Relaxed structures from a DFT study of these cases:
- a full inhibitor layer of (dimethylamino)trimethylsilane (bound by SiMe3(NMe2) + H* → SiC3H9* + C2H7N) on amorphous MoO3 with 4.1 OH per nm² (a model of molybdenum's native oxide)
- an inhibitor layer of (dimethylamino)trimethylsilane (bound by SiMe3(NMe2) + H* → SiC3H9* + C2H7N) on amorphous MoO3 with 4.1 OH per nm² (a model of molybdenum's native oxide)

They can include metastable forms and reference structures, such as a clean host or a free molecule. Learned potentials proposed many of the starting structures, and made any amorphous part.

A slab (C9H30Mo24O75Si3), relaxed in r2SCAN+rVV10 with the first 43 atoms held:
141
Lattice="13 0 0 -6.5 11.2583 0 0 0 30" pbc="T T F"
O -2.151 4.494 6
O -0.95 9.185 7.229
O 8.567 1.091 7.396
Mo -2.117 4.834 7.626
O -1.539 6.527 7.747
O 6.435 5.624 7.984
O 9.152 5.327 8.115
O -0.499 4.087 8.322
O 10.257 3.019 8.43
O 5.813 8.746 8.506
O 2.169 2.164 8.592
O 3.189 4.625 8.637
Mo -1.074 8.255 8.609
O 0.763 7.199 8.722
Mo 8.963 1.84 8.828
O 2.924 8.847 8.979
O 7.749 3.328 9.081
Mo 7.602 5.463 9.164
O -2.623 8.65 9.317
O 4.824 2.537 9.488
Mo 2.947 3.269 9.6
O 0.022 9.267 9.84
O 9.829 0.616 9.915
O -0.38 1.605 9.937
O 7.693 7.056 9.885
Mo 1.635 8.255 9.87
Mo -0.291 3.282 9.985
O -5.095 9.765 10.029
O 7.378 1.193 10.089
Mo 6.277 8.704 10.109
O -2.503 11.09 10.23
Mo 6.331 2.698 10.397
O 1.331 3.843 10.587
O 6.424 4.612 10.554
O -1.199 6.78 10.633
O 5.244 7.024 10.683
O 5.21 9.742 10.908
Mo -3.538 9.984 10.949
O 9.081 5.018 10.977
O -1.529 3.874 11.064
O 2.178 7.141 11.236
O 3.85 4.557 11.278
O 2.118 9.838 11.312
O 3.026 2.056 11.472
Mo 9.012 0.257 11.622
O 9.054 2.458 11.71
Mo 4.914 5.753 11.885
O -2.686 8.612 11.993
O 5.965 2.436 12.052
Mo 9.668 4.042 12.283
Mo -1.497 7.243 12.254
O 7.25 8.263 12.322
O -4.089 10.891 12.353
O 10.327 0.22 12.645
O 0.169 7.731 12.78
O 7.529 0.51 12.856
O -2.15 5.778 12.945
O 0.817 1.98 13.032
Mo 2.722 1.68 13.146
O 6.094 5.063 13.077
O 3.924 6.675 13.078
Mo 1.973 7.061 13.205
O 11.108 3.107 13.469
O 4.547 0.761 13.619
O 8.623 4.419 13.627
O 1.485 5.575 13.827
O 3.253 3.074 13.918
Mo 6.274 1.188 13.987
Mo 7.144 8.377 14.055
Mo -0.545 2.266 14.265
O -1.822 8.107 14.506
O 2.192 8.183 14.487
O 5.756 9.358 14.484
O 6.578 2.864 14.621
O 6.999 6.728 14.759
O -4.399 9.042 14.804
O 2.116 0.703 14.924
Mo 6.713 4.779 14.923
H 2.867 9.558 14.907
O 11.934 0.77 14.992
H -2.271 10.742 14.992
O 3.336 10.394 15.194
O 6.556 0.257 15.356
O 0.086 3.274 15.486
H -0.777 4.736 15.686
O 5.294 4.899 15.785
O -1.473 5.409 15.868
O -2.508 10.387 15.87
H 1.008 6.444 16.033
Mo -2.569 8.31 16.033
O 7.977 4.699 16.208
O -3.533 6.864 16.244
Mo 4.864 10.317 16.198
O 10.193 3.091 16.268
Mo -4.421 11 16.433
Mo 9.935 4.738 16.596
H 1.269 9.764 16.63
O 6.831 10.554 16.602
O 4.709 8.791 16.876
C 1.15 6.455 17.111
O -1.231 8.109 17.233
H 2.226 6.519 17.3
H 6.655 7.509 17.366
O -3.895 9.277 17.427
H 0.79 5.504 17.508
O 10.875 0.135 17.57
O 2.347 0.862 17.649
H 8.481 1.669 17.568
C 1.183 9.502 17.684
Si 0.312 7.887 17.928
H -0.966 2.804 18.148
H 2.192 9.439 18.101
H 0.653 10.317 18.182
O 10.045 4.887 18.279
H 7.613 6.337 18.273
C 7.133 7.314 18.326
C 8.759 1.747 18.62
Si -4.647 8.629 18.81
Si 10.467 1.063 18.919
H 8.707 2.799 18.907
C -1.153 2.29 19.091
H 6.335 7.259 19.072
H 6.71 10.468 19.15
H 8.023 1.195 19.209
H -0.231 1.779 19.383
H -2.791 7.097 19.382
C 0.103 7.524 19.738
C -5.463 10.036 19.714
H -1.386 3.043 19.847
H -0.52 6.645 19.912
C -3.312 7.916 19.877
H -4.756 10.835 19.943
H 1.097 7.307 20.141
H -2.585 8.675 20.169
H 3.18 10.364 20.217
H -0.31 8.359 20.303
C 3.912 11.159 20.375
H 4.878 10.704 20.588
H 7.14 9.654 20.66
H -3.761 7.512 20.789
H 10.101 0.457 21.265

A slab (H6Mo24O75), relaxed in r2SCAN+rVV10 with the first 43 atoms held:
105
Lattice="13 0 0 -6.5 11.2583 0 0 0 30" pbc="T T F"
O -2.151 4.494 6
O -0.95 9.185 7.229
O 8.567 1.091 7.396
Mo -2.117 4.834 7.626
O -1.539 6.527 7.747
O 6.435 5.624 7.984
O 9.152 5.327 8.115
O -0.499 4.087 8.322
O 10.257 3.019 8.43
O 5.813 8.746 8.506
O 2.169 2.164 8.592
O 3.189 4.625 8.637
Mo -1.074 8.255 8.609
O 0.763 7.199 8.722
Mo 8.963 1.84 8.828
O 2.924 8.847 8.979
O 7.749 3.328 9.081
Mo 7.602 5.463 9.164
O -2.623 8.65 9.317
O 4.824 2.537 9.488
Mo 2.947 3.269 9.6
O 0.022 9.267 9.84
O 9.829 0.616 9.915
O -0.38 1.605 9.937
O 7.693 7.056 9.885
Mo 1.635 8.255 9.87
Mo -0.291 3.282 9.985
O -5.095 9.765 10.029
O 7.378 1.193 10.089
Mo 6.277 8.704 10.109
O -2.503 11.09 10.23
Mo 6.331 2.698 10.397
O 1.331 3.843 10.587
O 6.424 4.612 10.554
O -1.199 6.78 10.633
O 5.244 7.024 10.683
O 5.21 9.742 10.908
Mo -3.538 9.984 10.949
O 9.081 5.018 10.977
O -1.529 3.874 11.064
O 2.178 7.141 11.236
O 3.85 4.557 11.278
O 2.118 9.838 11.312
O 3.04 2.05 11.443
Mo 9.024 0.251 11.621
O 9.073 2.451 11.705
Mo 4.909 5.761 11.886
O -2.712 8.59 11.976
O 5.971 2.444 12.055
Mo 9.672 4.039 12.279
Mo -1.509 7.234 12.258
O -4.088 10.902 12.346
O 7.112 8.264 12.359
O 10.323 0.198 12.664
O 7.534 0.508 12.843
O 0.159 7.737 12.773
O -2.139 5.749 12.935
O 0.856 2.053 13.009
Mo 2.752 1.695 13.126
O 6.125 5.125 13.097
O 3.916 6.667 13.073
Mo 1.947 7.056 13.214
O 11.1 3.102 13.498
O 4.567 0.716 13.594
O 8.612 4.395 13.619
O 1.478 5.563 13.83
O 3.347 3.079 13.87
Mo 6.281 1.162 13.98
Mo 7.062 8.375 14.095
Mo -0.518 2.272 14.241
O -1.891 8.006 14.441
O 2.198 8.163 14.496
O 6.563 2.85 14.621
O 5.657 9.27 14.649
O -4.511 9.137 14.744
O 11.969 0.739 14.904
O 2.156 0.756 14.882
Mo 6.734 4.738 14.903
O 7.152 6.713 14.853
H -2.25 10.707 14.913
H 2.844 9.494 15.057
O 6.575 0.23 15.34
O 3.307 10.328 15.359
O 0.061 3.242 15.514
O 5.313 4.927 15.746
O -2.47 10.364 15.803
H -0.827 4.68 15.871
H 8.5 6.854 15.925
O -1.572 5.303 16.037
Mo -2.469 8.355 16.027
O 7.997 4.626 16.219
Mo 4.868 10.438 16.288
O -3.626 6.825 16.374
Mo -4.382 11.062 16.403
O 10.18 2.915 16.572
O -6.111 10.677 16.619
Mo 9.88 4.591 16.789
H 10.67 1.434 17.146
O -1.186 8.086 17.05
O 4.859 9.083 17.265
O 10.924 0.517 17.446
O -3.83 9.314 17.363
O 2.471 0.913 17.599
H -4.502 8.81 17.834
O 9.909 4.846 18.445

A slab (C9H30Mo24O75Si3), relaxed in r2SCAN+rVV10 with the first 43 atoms held:
141
Lattice="13 0 0 -6.5 11.2583 0 0 0 30" pbc="T T F"
O -2.151 4.494 6
O -0.95 9.185 7.229
O 8.567 1.091 7.396
Mo -2.117 4.834 7.626
O -1.539 6.527 7.747
O 6.435 5.624 7.984
O 9.152 5.327 8.115
O -0.499 4.087 8.322
O 10.257 3.019 8.43
O 5.813 8.746 8.506
O 2.169 2.164 8.592
O 3.189 4.625 8.637
Mo -1.074 8.255 8.609
O 0.763 7.199 8.722
Mo 8.963 1.84 8.828
O 2.924 8.847 8.979
O 7.749 3.328 9.081
Mo 7.602 5.463 9.164
O -2.623 8.65 9.317
O 4.824 2.537 9.488
Mo 2.947 3.269 9.6
O 0.022 9.267 9.84
O 9.829 0.616 9.915
O -0.38 1.605 9.937
O 7.693 7.056 9.885
Mo 1.635 8.255 9.87
Mo -0.291 3.282 9.985
O -5.095 9.765 10.029
O 7.378 1.193 10.089
Mo 6.277 8.704 10.109
O -2.503 11.09 10.23
Mo 6.331 2.698 10.397
O 1.331 3.843 10.587
O 6.424 4.612 10.554
O -1.199 6.78 10.633
O 5.244 7.024 10.683
O 5.21 9.742 10.908
Mo -3.538 9.984 10.949
O 9.081 5.018 10.977
O -1.529 3.874 11.064
O 2.178 7.141 11.236
O 3.85 4.557 11.278
O 2.118 9.838 11.312
O 3.05 2.054 11.46
Mo 9.02 0.254 11.623
O 9.064 2.453 11.716
Mo 4.914 5.754 11.888
O -2.703 8.6 11.99
O 5.973 2.429 12.052
Mo 9.667 4.043 12.285
Mo -1.501 7.243 12.254
O 7.173 8.293 12.371
O -4.082 10.898 12.353
O 10.329 0.203 12.654
O 0.16 7.745 12.776
O 7.54 0.503 12.861
O 0.859 2.048 13.009
O -2.144 5.775 12.954
Mo 2.758 1.696 13.138
O 6.091 5.056 13.08
O 3.935 6.69 13.073
Mo 2.006 7.195 13.208
O 11.121 3.132 13.469
O 4.562 0.751 13.628
O 8.614 4.419 13.621
O 3.308 3.092 13.893
Mo 6.293 1.168 14.004
O 1.556 5.833 14.092
Mo 7.083 8.388 14.105
Mo -0.498 2.331 14.243
O 2.299 8.513 14.254
O -1.862 8.095 14.492
O 6.595 2.842 14.627
O 5.704 9.352 14.596
O 6.965 6.726 14.774
O -4.436 9.043 14.837
O 2.129 0.749 14.919
O 12.021 0.812 14.946
Mo 6.711 4.766 14.924
H 2.893 9.803 14.889
H -2.287 10.762 14.967
O 3.339 10.596 15.305
O 6.578 0.227 15.368
O 0.118 3.341 15.469
H -0.731 4.757 15.835
O 5.292 4.864 15.788
O -2.522 10.403 15.846
Mo -2.644 8.321 16
O -1.41 5.426 16.088
O 7.975 4.699 16.2
O -3.557 6.844 16.249
O 10.179 3.11 16.268
Mo 4.885 10.506 16.274
Mo -4.393 11.058 16.439
H 1.459 7.191 16.499
H 1.606 8.949 16.633
O -6.147 10.646 16.628
Mo 9.934 4.744 16.652
O 4.667 9.046 17.073
C 1.504 8.024 17.203
O -1.329 8.176 17.221
H 6.56 7.639 17.28
O -3.922 9.315 17.432
O 10.98 0.458 17.562
O 2.415 0.918 17.645
H 8.118 0.959 17.701
H 2.407 7.896 17.804
H 7.473 6.423 18.175
C 7.017 7.412 18.242
O 9.928 4.82 18.343
Si 0 8.075 18.268
H 8.551 2.542 18.356
C 8.519 1.476 18.577
H -0.323 5.664 18.607
H 0.045 10.503 18.609
Si -4.728 8.671 18.783
Si 10.203 0.828 19.017
H 6.203 7.361 18.971
H 6.732 10.602 19.165
H -1.612 2.965 19.279
C -0.15 6.518 19.266
H -2.986 7.012 19.337
C -0.093 9.641 19.265
H 7.825 1.322 19.408
H 3.043 9.727 19.364
C -5.477 10.096 19.72
H 0.799 6.349 19.784
H -1.054 9.755 19.767
C 11.28 2.061 19.882
C -3.48 7.827 19.865
C 3.588 10.475 19.944
H -0.944 6.543 20.01
H 0.691 9.666 20.026
H -4.72 10.841 19.976
H -0.727 1.651 20.078
H 4.574 10.067 20.171
H -2.729 8.506 20.268
H -4.011 7.379 20.711
H 7.097 9.718 20.654
H 10.837 2.354 20.837
H 3.058 10.62 20.889
